Relaxed structures: Fm-3m TiN(100) on Pm-3m KZnF3(100)

2 cells of TiN(100) on 1 of KZnF3(100), with [010] along [010]; the film is strained by −4.7% and −4.7% in the plane and +1.7% along its normal. The learned potential PET-MAD placed the film on the substrate, for up to three pairs of terminations. DFT then relaxed up to 6 Å on each side of the interface, with the rest of the substrate held and the rest of the film rigid, and the same atoms of each slab alone.

The interface (15 F, 5 K, 12 N, 12 Ti and 5 Zn atoms), relaxed in r2SCAN+rVV10:
49
Lattice="4.0344 0 0 0 4.0344 0 0 0 44.8" pbc="T T F"
F 2.012 2.016 6.79
K 4.032 4.032 6.958
F 2.014 0 8.826
Zn 2.014 2.017 8.783
F 4.032 2.014 8.826
F 2.016 2.016 10.813
K 4.033 4.03 10.849
F 2.017 0 12.828
F 0 2.017 12.828
Zn 2.017 2.017 12.828
K 0 0 14.846
F 2.017 2.017 14.846
F 2.017 0 16.863
F 0 2.017 16.863
Zn 2.017 2.017 16.863
K 0 0 18.88
F 2.017 2.017 18.88
F 2.018 0.003 20.897
F 0.001 2.019 20.897
Zn 2.018 2.02 20.897
K 0.002 0.005 22.93
F 2.019 2.022 22.91
F 2.02 0.006 24.888
F 0.003 2.024 24.887
Zn 2.02 2.023 24.914
N 2.02 2.025 26.986
N 0.003 0.008 27.122
Ti 2.02 0.007 27.193
Ti 0.003 2.025 27.193
Ti 2.02 2.025 29.207
Ti 0.003 0.008 29.304
N 2.02 0.008 29.308
N 0.003 2.025 29.307
N 2.02 2.025 31.439
N 0.003 0.008 31.485
Ti 2.02 0.008 31.498
Ti 0.003 2.025 31.498
N 2.021 0.008 33.638
N 0.004 2.025 33.638
Ti 0.003 0.008 33.666
Ti 2.021 2.026 33.666
N 0.002 0.006 35.798
Ti 2.018 0.006 35.781
Ti 0.001 2.023 35.781
N 2.019 2.023 35.798
Ti 0.003 0.006 37.824
Ti 2.02 2.024 37.824
N 2.02 0.008 38.063
N 0.003 2.025 38.063

The strained slab of Fm-3m TiN(100) alone (12 N and 12 Ti atoms), relaxed in r2SCAN+rVV10:
24
Lattice="4.0344 0 0 0 4.0344 0 0 0 24" pbc="T T F"
N 0.005 0.01 6.454
N 2.022 2.027 6.455
Ti 2.022 0.01 6.636
Ti 0.005 2.027 6.636
Ti 0.005 0.011 8.674
N 2.022 0.011 8.731
N 0.005 2.028 8.731
Ti 2.022 2.028 8.676
N 0.005 0.011 10.882
Ti 2.022 0.01 10.927
Ti 0.005 2.027 10.927
N 2.022 2.028 10.882
Ti 0.005 0.01 13.091
N 2.023 0.01 13.063
N 0.005 2.027 13.063
Ti 2.022 2.028 13.091
N 0.003 0.008 15.223
Ti 2.019 0.008 15.206
Ti 0.002 2.025 15.206
N 2.021 2.025 15.223
Ti 0.004 0.009 17.249
Ti 2.021 2.026 17.249
N 2.022 0.01 17.487
N 0.004 2.027 17.487

The interface (15 F, 5 K, 12 N, 12 Ti and 5 Zn atoms), relaxed in r2SCAN+rVV10:
49
Lattice="4.0344 0 0 0 4.0344 0 0 0 44.8" pbc="T T F"
Zn 2.01 2.018 6.749
F 4.028 2.02 6.684
F 2.008 4.033 6.681
F 2.013 2.017 8.736
K 4.029 4.034 8.668
F 2.013 0.002 10.748
F 4.03 2.017 10.746
Zn 2.013 2.019 10.751
K 0 0 12.761
F 2.017 2.017 12.761
F 2.017 0 14.778
F 0 2.017 14.778
Zn 2.017 2.017 14.778
K 0 0 16.795
F 2.017 2.017 16.795
F 2.017 0 18.813
F 0 2.017 18.813
Zn 2.017 2.017 18.813
F 2.018 2.016 20.823
K 0.001 4.034 20.773
F 0.002 2.015 22.781
Zn 2.019 2.015 22.85
F 2.019 4.033 22.781
K 0.002 4.033 24.564
F 2.02 2.014 24.855
N 0.004 2.011 27.197
N 2.021 4.028 27.198
Ti 2.021 2.011 27.296
Ti 0.004 4.028 27.445
Ti 0.004 2.011 29.408
N 2.021 2.011 29.449
Ti 2.021 4.028 29.411
N 0.004 4.028 29.5
N 0.004 2.011 31.62
N 2.021 4.028 31.621
Ti 2.021 2.011 31.656
Ti 0.004 4.028 31.685
Ti 0.004 2.011 33.831
N 2.021 2.01 33.803
N 0.004 4.027 33.803
Ti 2.021 4.028 33.831
Ti 2.018 2.008 35.947
Ti 0.001 4.026 35.947
N 0.002 2.008 35.964
N 2.019 4.026 35.964
Ti 0.003 2.009 37.989
Ti 2.02 4.026 37.989
N 2.02 2.011 38.228
N 0.003 4.028 38.228
